Relaxed structures from a DFT study of Li on Mg's site next to a vacancy of Mg in MgO (Fm-3m)

They can include metastable forms and reference structures, such as a clean host or a free molecule. Learned potentials proposed many of the starting structures, and made any amorphous part.

A periodic cell (LiMg78O80, charge -2, net moment 1 μB), relaxed in HSEsol:
159
Lattice="4.1752 8.3503 -8.3503 8.3503 8.3503 4.1752 8.3503 -8.3503 4.1752" pbc="T T T"
Mg 4.174 8.292 -8.291
O 6.4 6.268 -6.26
Mg 6.201 8.288 -6.261
Mg 8.349 10.432 -6.256
Mg 4.136 4.243 -4.278
O 8.353 2.083 -4.168
Mg 10.448 2.091 -4.18
O 6.263 4.175 -4.171
Mg 8.338 4.186 -4.186
O 10.44 4.179 -4.176
Mg 6.192 6.26 -4.243
O 8.369 6.263 -4.163
Mg 10.437 6.265 -4.175
O 12.525 6.262 -4.17
Mg 8.344 8.346 -4.182
O 10.442 8.341 -4.181
O 6.26 8.352 -4.176
O 8.35 10.436 -4.174
O 10.433 12.531 -4.22
Mg 10.448 10.468 -4.144
Mg 12.485 12.594 -4.069
O 4.16 6.269 -4.046
O 8.385 -0.042 -2.089
Mg 10.523 0.049 -2.088
O 12.525 0.148 -2.087
O 2.087 2.082 -2.081
Mg 4.168 2.097 -2.098
O 6.274 2.075 -2.089
Mg 8.355 2.093 -2.092
O 10.425 2.116 -2.088
Mg 12.541 2.119 -2.086
O 14.628 2.106 -2.086
O 4.178 4.162 -2.062
Mg 6.245 4.184 -2.104
O 8.346 4.176 -2.089
Mg 10.432 4.182 -2.09
O 12.526 4.188 -2.087
Mg 14.627 4.174 -2.081
O 6.268 6.263 -2.075
Mg 8.334 6.265 -2.1
O 10.439 6.261 -2.085
Mg 12.525 6.264 -2.086
O 14.619 6.263 -2.082
O 8.34 8.345 -2.089
Mg 10.43 8.347 -2.089
O 12.533 8.333 -2.084
O 16.706 8.346 -2.082
Mg 14.616 8.355 -2.083
O 10.425 10.367 -2.087
Mg 12.499 10.436 -2.086
O 14.628 10.417 -2.083
Mg 16.693 10.447 -2.084
Mg 8.376 10.462 -2.091
Li 10.519 12.436 -2.086
O 12.544 12.401 -2.086
Mg 14.546 12.592 -2.085
Mg 12.525 -0.059 -0.059
O 10.433 -4.169 0.046
Mg 6.256 -2.093 0.003
O 8.362 -2.09 -0.019
Mg 10.497 -2.114 0.004
O 2.085 0 0.001
Mg 4.162 -0.009 0.011
O 6.274 -0.005 -0.008
Mg 8.371 -0.011 -0.006
O 10.44 0.004 0.001
Mg 2.081 2.077 0.008
O 4.178 2.081 0
Mg 6.264 2.083 -0.001
O 8.354 2.078 -0.01
Mg 10.447 2.091 0.006
O 12.523 2.109 0.013
Mg 14.609 2.081 -0.004
Mg 4.177 4.167 0.003
O 6.264 4.169 -0.005
Mg 8.347 4.172 -0.004
O 10.437 4.179 -0.003
Mg 12.521 4.177 0.009
O 14.607 4.181 -0.002
Mg 16.74 4.17 0.033
Mg 18.846 6.236 -0.004
Mg 6.263 6.264 -0.004
O 8.35 6.263 -0.009
Mg 10.435 6.265 0.002
O 12.526 6.262 0.001
Mg 14.606 6.257 -0.002
O 16.711 6.261 0.016
O 10.436 8.341 0.004
O 14.621 8.341 0.009
Mg 16.719 8.341 0.006
Mg 8.352 8.359 -0.007
Mg 12.517 8.353 0.005
O 18.79 8.355 0
O 12.526 10.416 0.015
Mg 10.448 10.468 -0.029
Mg 14.598 10.451 -0.013
O 4.194 -4.188 2.092
Mg 6.268 -4.18 2.081
O 8.347 -4.172 2.087
Mg 10.449 -4.178 2.084
Mg 4.19 -2.086 2.09
O 6.277 -2.087 2.083
Mg 8.36 -2.092 2.082
O 10.422 -2.082 2.114
Mg 12.527 -2.091 2.106
O 4.196 0.013 2.087
Mg 6.268 0.009 2.09
O 8.355 -0.005 2.081
Mg 10.448 -0.001 2.087
O 12.522 0.013 2.106
Mg 14.604 -0.004 2.077
O 6.266 2.083 2.08
Mg 8.349 2.099 2.1
O 10.435 2.089 2.091
Mg 12.519 2.08 2.086
O 14.606 2.081 2.088
O 4.176 4.177 2.086
Mg 6.274 4.173 2.092
O 8.352 4.164 2.06
Mg 10.418 4.184 2.107
O 12.518 4.175 2.093
Mg 14.595 4.156 2.089
O 16.632 4.176 2.087
Mg 16.616 6.202 2.086
O 6.249 6.269 2.062
Mg 8.352 6.26 2.069
O 10.445 6.263 2.076
Mg 12.505 6.263 2.103
O 14.59 6.266 2.085
O 18.732 6.35 2.088
Mg 10.426 8.347 2.094
O 12.524 8.349 2.093
Mg 14.602 8.349 2.087
O 8.349 8.364 2.07
O 8.334 6.269 4.048
Mg 16.74 4.172 4.141
O 8.35 -6.242 4.164
Mg 8.354 -4.173 4.169
O 10.438 -4.173 4.182
Mg 10.438 -2.086 4.179
O 12.522 -2.086 4.183
Mg 8.349 0.004 4.175
O 10.438 -0.001 4.182
Mg 12.526 0.007 4.179
O 14.611 0.005 4.175
O 8.349 2.068 4.164
Mg 10.42 2.104 4.192
O 12.523 2.091 4.179
Mg 14.615 2.091 4.172
O 16.699 2.09 4.174
O 10.435 4.178 4.176
Mg 12.51 4.184 4.19
O 14.609 4.176 4.178
Mg 10.365 6.26 4.247
O 12.541 6.264 4.166
Mg 12.538 -2.093 6.268
Mg 14.626 -0.001 6.266
O 14.613 2.086 6.262
Mg 16.709 2.084 6.264
